Relaxed crystal structures

KY3S5 (Cmcm), relaxed in r2SCAN+rVV10:
{"group": "Cmcm", "cell": {"a": 3.968, "b": 13.14, "c": 17.187}, "sites": [["K", "4c", 0, 0.5195, 0.25], ["Y", "4a", 0, 0, 0], ["Y", "8f", 0, 0.2697, 0.112], ["S", "4c", 0, 0.1962, 0.25], ["S", "8f", 0, 0.3626, 0.5453], ["S", "8f", 0, 0.0983, 0.6354]]}

KSc3S5 (C2/m), relaxed in r2SCAN+rVV10:
{"group": "C2/m", "cell": {"a": 20.184, "b": 3.727, "c": 12.888, "beta": 123.38}, "sites": [["K", "4i", 0.2491, 0, 0.3217], ["Sc", "2a", 0, 0, 0], ["Sc", "2c", 0, 0, 0.5], ["Sc", "4i", 0.4662, 0, 0.7153], ["Sc", "4i", 0.6661, 0, 0.8924], ["S", "4i", 0.0679, 0, 0.879], ["S", "4i", 0.5715, 0, 0.6552], ["S", "4i", 0.1083, 0, 0.44], ["S", "4i", 0.5898, 0, 0.1537], ["S", "4i", 0.7558, 0, 0.1231]]}

KSc3S5 (Pnma), relaxed in r2SCAN:
{"group": "Pnma", "cell": {"a": 19.834, "b": 3.739, "c": 11.189}, "sites": [["K", "4c", 0.0973, 0.25, 0.161], ["Sc", "4c", 0.1703, 0.25, 0.8097], ["Sc", "4c", 0.2, 0.25, 0.4678], ["Sc", "4c", 0.4478, 0.25, 0.1125], ["S", "4c", 0.0427, 0.25, 0.7688], ["S", "4c", 0.0702, 0.25, 0.4534], ["S", "4c", 0.2987, 0.25, 0.8176], ["S", "4c", 0.3171, 0.25, 0.1373], ["S", "4c", 0.3293, 0.25, 0.4627]]}

K4Sc2S5 (P21/c), relaxed in r2SCAN+rVV10:
{"group": "P2_1/c", "cell": {"a": 11.505, "b": 7.529, "c": 6.676, "beta": 100.03}, "sites": [["K", "4e", 0.3243, 0.3242, 0.7194], ["K", "4e", 0.321, 0.8363, 0.6715], ["Sc", "4e", -0.0005, 0.1281, 0.7521], ["S", "4e", 0.1247, 0.118, 0.4578], ["S", "4e", 0.123, 0.6182, 0.4518], ["S", "2b", 0.5, 0, 0]]}

KSc3S5 (Pnma), relaxed in r2SCAN+rVV10:
{"group": "Pnma", "cell": {"a": 11.201, "b": 3.747, "c": 19.601}, "sites": [["K", "4c", 0.5254, 0.25, 0.1289], ["Sc", "4c", 0.1704, 0.25, 0.1863], ["Sc", "4c", 0.8838, 0.75, 0.1478], ["Sc", "4c", 0.1602, 0.75, 0.0193], ["S", "4c", 1.0156, 0.25, 0.0774], ["S", "4c", 0.2785, 0.25, 0.2979], ["S", "4c", 1.0438, 0.75, 0.2349], ["S", "4c", 0.287, 0.75, 0.1225], ["S", "4c", 0.2609, 0.25, 0.9573]]}

K2Ni3S4 (Fmmm), relaxed in r2SCAN:
{"group": "Fmmm", "cell": {"a": 5.811, "b": 9.847, "c": 13.127}, "sites": [["K", "8i", 0, 0, 0.3411], ["Ni", "4a", 0, 0, 0], ["Ni", "8e", 0.25, 0.25, 0], ["S", "16m", 0, 0.1675, 0.11]]}
